Relaxed point defects in AcH2I (P-3m1)

Each is one defect in a periodic cell, named by the atoms that it adds and removes. Nearby atoms may have rearranged, and its site needn't be the most stable one. Unless it was free, the lattice is the bulk crystal's, which may come from another functional.

Sb in place of one I atom (Ac14H28I13Sb, charge -2), relaxed in r2SCAN+rVV10:
56
Lattice="2.1359 11.0985 0 -8.5436 7.399 0 -2.1359 3.6995 11.6281" pbc="T T T"
H -0.005 4.943 0.71
H -2.156 8.626 0.724
H -4.278 12.349 0.722
H 0.008 12.327 0.711
H -4.313 4.948 0.772
H -6.413 8.607 0.757
H -6.392 16.053 0.762
H -2.148 3.698 1.526
H -0.018 7.41 1.545
H -6.414 11.106 1.537
H -2.151 11.098 1.536
Ac 0.004 2.46 1.731
Ac -2.145 6.166 1.727
H -4.28 7.398 1.693
Ac -4.288 9.85 1.737
Ac 0.007 9.88 1.733
Ac -6.416 13.575 1.728
Ac -2.145 13.57 1.731
H -4.285 14.799 1.688
H -6.417 18.501 1.683
Ac -6.414 6.173 1.811
I -2.129 8.642 4.042
I -8.556 12.331 4.027
I -4.283 12.318 4.038
I -0.014 12.346 4.04
I -4.246 4.913 4.077
I -6.43 8.672 4.082
I -6.448 16.011 4.08
I -2.144 6.19 7.498
I 0.019 9.847 7.513
I -4.236 9.88 7.508
I -6.381 13.572 7.517
I -2.146 13.573 7.517
I -4.263 17.243 7.516
Sb -8.527 9.864 7.653
Ac -2.13 8.632 9.788
Ac -6.471 8.678 9.811
Ac -8.539 12.246 9.797
Ac -4.251 12.323 9.807
Ac -6.407 16.021 9.806
Ac -2.13 16.038 9.797
Ac -8.461 19.766 9.799
H -4.247 7.389 9.95
H -2.133 11.091 9.995
H -8.533 14.807 9.968
H -4.256 14.795 10.008
H -2.174 3.724 10.275
H -6.346 11.132 10.293
H -6.388 18.433 10.299
H -2.177 6.202 10.866
H -4.203 9.876 10.872
H -6.35 13.616 10.877
H -2.196 13.573 10.878
H -8.547 17.194 10.873
H -4.23 17.191 10.873
H -8.538 9.863 10.982

Sb in place of one I atom (Ac14H28I13Sb, atomic moments summing to 0.8 μB), relaxed in r2SCAN+rVV10:
56
Lattice="2.1359 11.0985 0 -8.5436 7.399 0 -2.1359 3.6995 11.6281" pbc="T T T"
H -0.004 4.935 0.722
H -2.147 8.633 0.734
H -4.281 12.335 0.73
H -0.007 12.332 0.727
H -4.283 4.939 0.758
H -6.411 8.63 0.76
H -6.415 16.034 0.755
H -2.15 3.703 1.557
H -4.284 7.399 1.591
H -0.01 7.401 1.557
H -6.416 11.099 1.562
H -2.147 11.099 1.552
H -4.282 14.8 1.576
H -6.415 18.498 1.58
Ac -0.008 2.469 1.776
Ac -6.416 6.16 1.814
Ac -2.138 6.172 1.783
Ac -4.271 9.87 1.788
Ac -0.003 9.862 1.779
Ac -6.408 13.571 1.778
Ac -2.147 13.564 1.778
I -4.272 4.923 4.093
I -6.412 8.637 4.076
I -2.139 8.634 4.087
I -8.547 12.341 4.062
I -4.282 12.331 4.084
I -0.02 12.326 4.062
I -6.428 16.021 4.098
Sb -8.537 9.871 7.306
I -2.099 6.14 7.531
I -4.302 9.867 7.537
I 0.023 9.898 7.539
I -6.411 13.531 7.543
I -2.091 13.567 7.536
I -4.282 17.297 7.535
Ac -2.134 8.629 9.826
Ac -4.25 12.329 9.838
Ac -6.401 16.029 9.837
Ac -2.129 16.039 9.829
Ac -6.422 8.637 9.873
Ac -8.541 12.307 9.874
Ac -8.52 19.743 9.872
H -4.258 7.402 10.027
H -2.117 11.096 10.04
H -8.534 14.795 10.042
H -4.257 14.798 10.015
H -2.133 3.705 10.063
H -6.383 11.103 10.089
H -6.396 18.484 10.071
H -2.131 6.165 10.884
H -8.535 9.863 10.925
H -4.255 9.866 10.888
H -6.386 13.568 10.889
H -2.131 13.571 10.889
H -8.534 17.254 10.883
H -4.263 17.254 10.888

Sb in place of one I atom (Ac14H28I13Sb, charge +2), loosely relaxed in r2SCAN+rVV10:
56
Lattice="2.1359 11.0985 0 -8.5436 7.399 0 -2.1359 3.6995 11.6281" pbc="T T T"
H 0.007 4.926 0.829
H -6.429 8.595 0.765
H -2.15 8.602 0.802
H -4.309 12.256 0.775
H -0.049 12.323 0.758
H -6.495 16.024 0.829
H -4.263 4.946 0.868
H -4.315 14.783 1.228
H -2.163 11.083 1.546
H -2.164 3.692 1.551
H -4.295 7.37 1.597
H -6.434 11.066 1.625
H -6.447 18.478 1.582
H -0.023 7.376 1.68
Ac -2.161 13.546 1.829
Ac -0.023 2.439 1.873
Ac -6.436 6.157 1.859
Ac -4.286 9.838 1.869
Ac -0.03 9.842 1.897
Ac -6.443 13.528 1.883
Ac -2.146 6.156 1.952
I -6.397 8.615 4.12
I -4.279 12.333 4.137
I -0.072 12.321 4.126
I -4.344 4.882 4.167
I -2.172 8.64 4.196
I -8.555 12.261 4.208
I -6.41 16.001 4.161
Sb -8.521 8.792 7.297
I -4.608 17.617 7.473
I -2.136 6.08 7.605
I -0.078 9.758 7.645
I -6.447 13.494 7.591
I -2.099 13.533 7.606
H -7.147 9.807 7.689
I -4.217 9.834 7.657
Ac -8.569 12.276 9.918
Ac -4.282 12.317 9.908
Ac -6.463 15.887 9.914
Ac -2.135 15.997 9.898
H -2.145 3.644 10.043
Ac -2.152 8.559 9.951
Ac -6.293 8.696 10.045
Ac -0.12 12.291 9.991
H -4.278 14.809 9.965
H -4.284 7.337 10.063
H -6.422 11.101 10.087
H -2.174 11.029 10.194
H -8.567 14.703 10.175
H -2.155 6.093 10.945
H -8.557 9.743 10.909
H -6.419 13.556 10.918
H -2.15 13.56 10.945
H -8.44 17.265 10.948
H -4.431 17.31 10.868
H -4.274 9.837 11.002

Sb in place of one I atom (Ac14H28I13Sb, charge +4), loosely relaxed in r2SCAN+rVV10:
56
Lattice="2.1359 11.0985 0 -8.5436 7.399 0 -2.1359 3.6995 11.6281" pbc="T T T"
H 0.014 4.939 0.822
H -4.24 4.987 0.77
H -6.426 8.608 0.82
H -2.14 8.67 0.815
H -4.262 12.29 0.786
H -6.463 16.102 0.788
H -0.001 12.349 0.88
H -4.293 14.825 1.304
H 0.008 7.418 1.64
H -6.397 11.07 1.64
H -2.143 3.707 1.663
H -4.298 7.429 1.696
H -2.112 11.145 1.68
Ac -6.414 6.181 1.827
Ac -2.174 13.618 1.833
H -6.415 18.529 1.824
Ac 0.002 2.499 1.92
Ac -4.21 9.901 1.893
Ac 0.002 9.867 1.936
Ac -6.411 13.539 1.854
Ac -2.137 6.195 1.953
I -4.345 4.935 4.152
I -2.132 8.67 4.226
I -8.522 12.331 4.208
I -4.252 12.374 4.156
I -6.355 15.954 4.172
I -6.332 8.703 4.351
I -0.06 12.471 4.381
Sb -6.406 18.754 6.03
H -8.525 8.946 7.297
I -2.143 6.15 7.641
I -4.252 9.878 7.601
I -0.009 9.895 7.593
I -6.44 13.533 7.598
I -2.125 13.628 7.631
I -4.268 17.272 7.609
Ac -2.167 8.613 9.95
Ac -6.243 8.69 9.929
Ac -4.286 12.34 9.906
Ac -8.558 12.406 9.931
Ac -6.406 15.892 9.933
Ac -0.173 12.371 9.954
Ac -2.102 16.024 9.984
H -6.454 11.104 10.109
H -2.099 3.694 10.192
H -4.26 7.383 10.198
H -2.156 11.073 10.153
H -8.558 14.812 10.174
H -4.244 14.814 10.183
H -8.541 9.627 10.704
H -6.428 13.591 10.948
H -8.394 17.357 10.894
H -4.439 17.387 10.894
H -2.122 6.174 10.998
H -4.297 9.844 10.963
H -2.108 13.546 10.975

Sb in place of one I atom (Ac14H28I13Sb, charge +1, atomic moments summing to 0.4 μB), loosely relaxed in r2SCAN+rVV10:
56
Lattice="2.1359 11.0985 0 -8.5436 7.399 0 -2.1359 3.6995 11.6281" pbc="T T T"
H -4.262 4.918 0.78
H 0 4.904 0.768
H -6.43 8.554 0.755
H -2.164 8.588 0.788
H -4.297 12.24 0.772
H -0.065 12.304 0.758
H -6.471 16.008 0.816
H -4.308 14.759 1.33
H -2.165 3.661 1.594
H -4.3 7.351 1.641
H -0.03 7.359 1.625
H -6.437 11.05 1.594
H -2.172 11.058 1.618
H -6.449 18.456 1.601
Ac -0.026 2.422 1.829
Ac -6.433 6.124 1.842
Ac -6.435 13.522 1.841
Ac -2.168 13.525 1.82
Ac -2.156 6.126 1.863
Ac -4.29 9.816 1.852
Ac -0.034 9.818 1.865
I -4.323 4.87 4.133
I -6.435 8.589 4.121
I -8.566 12.275 4.135
I -4.296 12.311 4.125
I -0.045 12.292 4.12
I -6.418 15.978 4.142
I -2.167 8.586 4.162
Sb -8.668 9.582 7.408
I -2.126 6.078 7.57
I -4.236 9.817 7.587
I -6.406 13.482 7.575
I -2.144 13.513 7.591
I -8.513 17.229 7.64
I -4.354 17.278 7.632
H -7.362 10.459 8.184
Ac -2.139 8.55 9.885
Ac -6.312 8.662 9.916
Ac -8.562 12.222 9.87
Ac -4.274 12.268 9.899
Ac -6.425 15.835 9.9
Ac -2.145 15.986 9.873
Ac -0.133 12.314 9.959
H -2.166 3.648 10.104
H -4.268 7.34 10.095
H -2.165 11 10.138
H -8.562 14.688 10.095
H -4.259 14.743 10.118
H -6.402 11.068 10.176
H -2.15 6.094 10.913
H -8.559 9.679 10.924
H -4.284 9.8 10.932
H -6.419 13.511 10.915
H -2.147 13.52 10.937
H -8.405 17.253 10.927
H -4.461 17.317 10.906

Sb in place of one I atom (Ac14H28I13Sb, charge +3, atomic moments summing to 0.4 μB), relaxed in r2SCAN+rVV10:
56
Lattice="2.1359 11.0985 0 -8.5436 7.399 0 -2.1359 3.6995 11.6281" pbc="T T T"
H -6.382 8.645 0.748
H -6.399 15.986 0.728
H -4.209 4.899 0.78
H 0.014 4.903 0.822
H -2.088 8.612 0.779
H -4.239 12.317 0.76
H 0.005 12.341 0.802
H -6.402 18.48 1.434
H -4.243 7.377 1.533
H -4.23 14.795 1.509
H 0.033 7.344 1.626
H -6.397 11.094 1.642
H -2.086 11.085 1.661
H -2.097 3.677 1.789
Ac -6.388 6.164 1.768
Ac -8.494 9.839 1.813
Ac 0.023 9.797 1.799
Ac -2.111 13.544 1.84
Ac -6.33 13.558 1.814
Ac -2.114 6.155 1.864
Ac -4.234 9.861 1.859
I -6.4 8.575 4.114
I -2.091 8.618 4.141
I -4.243 12.333 4.141
I -6.363 16.027 4.092
I -4.286 4.934 4.17
I -8.442 12.285 4.286
I 0.078 12.264 4.265
Sb -1.831 3.515 6.113
I -2.108 6.211 7.478
I -2.177 13.526 7.462
I -4.24 9.828 7.59
I 0.014 9.881 7.566
I -6.4 13.521 7.567
I -4.207 17.268 7.575
H -2.061 3.661 9.711
Ac -6.319 8.572 9.903
Ac -2.098 8.657 9.925
Ac -4.299 12.287 9.902
Ac -8.499 12.375 9.9
Ac -6.367 16.025 9.851
Ac -2.115 16.008 9.898
H -6.371 18.528 9.948
Ac -8.549 19.679 9.88
H -6.423 11.043 9.969
H -2.109 11.106 10.133
H -8.518 14.791 10.101
H -4.22 14.76 10.068
H -4.206 7.37 10.182
H -8.535 9.859 10.771
H -2.083 6.104 10.893
H -6.377 13.52 10.927
H -2.061 13.559 10.876
H -4.237 17.247 10.927
H -8.501 17.267 10.912
H -4.25 9.852 10.952

Sb in place of one I atom (Ac28H56I27Sb, charge -1, atomic moments summing to 0.4 μB), relaxed in r2SCAN+rVV10:
112
Lattice="4.2718 -7.399 11.6281 4.2718 7.399 11.6281 -14.9513 -3.6995 0" pbc="T T T"
H -8.544 -2.469 0.744
H -10.677 -3.701 1.581
H 0.002 0 1.571
Ac -6.403 -1.241 1.78
Ac -2.14 -1.237 1.784
I -12.824 -2.455 4.088
I -8.55 -2.464 4.088
I 0.005 -2.462 4.09
I -4.276 -2.441 4.109
I -2.139 1.23 4.075
I -8.538 -4.922 7.54
I -4.272 -4.944 7.541
I 0.011 -4.938 7.536
I -6.406 -1.233 7.542
I 2.121 -1.204 7.539
I -4.267 2.469 7.549
Sb -0.046 2.474 7.518
I -2.143 -1.268 7.555
I -10.667 -1.213 7.552
Ac -6.406 -6.162 9.84
Ac -2.123 -6.187 9.829
Ac 2.144 -6.168 9.839
Ac -10.691 -6.141 9.835
Ac -8.553 -2.455 9.843
Ac -4.266 -2.469 9.841
Ac 0.002 -2.467 9.844
Ac -6.39 1.238 9.842
Ac 2.069 1.292 9.846
Ac 0.039 4.88 9.848
Ac -10.662 1.243 9.851
Ac -2.099 1.231 9.856
H -4.272 -7.4 10.044
H -10.682 -3.687 10.042
H 2.142 -3.7 10.037
H -4.291 -0.019 10.038
H -8.543 -7.387 10.05
H -6.41 -3.7 10.055
H -2.133 -3.719 10.063
H -8.526 0.012 10.059
H -6.405 3.71 10.063
H -2.144 3.708 10.142
H 0.002 -0.038 10.184
H 2.192 3.732 10.217
H -10.67 -8.621 10.89
H -6.406 -8.623 10.893
H -8.542 -4.929 10.889
H -4.276 -4.942 10.891
H 0.007 -4.932 10.889
H -2.146 -1.27 10.904
H 2.144 -1.265 10.893
H -10.637 -1.216 10.901
H -6.409 -1.235 10.895
H -8.536 2.479 10.899
H -4.295 2.478 10.902
H 2.17 6.198 10.9
H 0.009 2.469 10.969
H -8.538 -9.864 12.368
H -6.408 -6.166 12.367
H -2.137 -6.162 12.364
H 2.137 -6.159 12.368
H -8.538 -2.47 12.374
H -4.279 -2.472 12.375
H -0.004 -2.465 12.374
H 4.279 -2.463 12.363
H -6.41 1.23 12.375
H -2.123 1.236 12.415
H 2.132 1.242 12.391
H 0.007 4.92 12.402
H 4.277 4.934 12.379
H -8.542 -7.4 13.197
H -4.273 -7.402 13.199
H -0.004 -7.398 13.194
H -6.409 -3.702 13.207
H -2.139 -3.699 13.209
H 2.134 -3.695 13.191
H -8.545 0.001 13.209
H -4.275 -0.003 13.208
H 4.273 0.003 13.201
H 0 0.002 13.272
H -2.138 3.7 13.257
H 2.136 3.699 13.282
Ac -6.408 -8.634 13.419
Ac -8.548 -4.933 13.413
Ac -4.273 -4.935 13.411
Ac 0.001 -4.933 13.41
Ac 4.267 -4.931 13.412
Ac -6.411 -1.234 13.414
Ac -2.132 -1.226 13.415
Ac 2.134 -1.224 13.407
Ac -8.542 2.47 13.424
Ac -4.263 2.464 13.415
Ac 4.264 2.47 13.415
Ac 0 2.468 13.458
I -6.412 -6.164 15.715
I -2.143 -6.168 15.71
I -8.544 -2.467 15.716
I -4.276 -2.47 15.712
I 0 -2.473 15.716
I 4.27 -2.469 15.703
I -6.404 1.233 15.72
I -2.154 1.224 15.741
I 2.152 1.223 15.738
I -4.25 -4.917 19.169
I 2.159 -1.268 19.167
I -6.394 -1.212 19.168
I -2.129 -1.23 19.169
I 6.458 -1.207 19.179
Ac -4.265 -2.455 21.469
Ac 0.018 -2.472 21.47
H -6.387 -3.684 21.688
H 4.287 0.01 21.658
H 2.116 -1.215 22.522
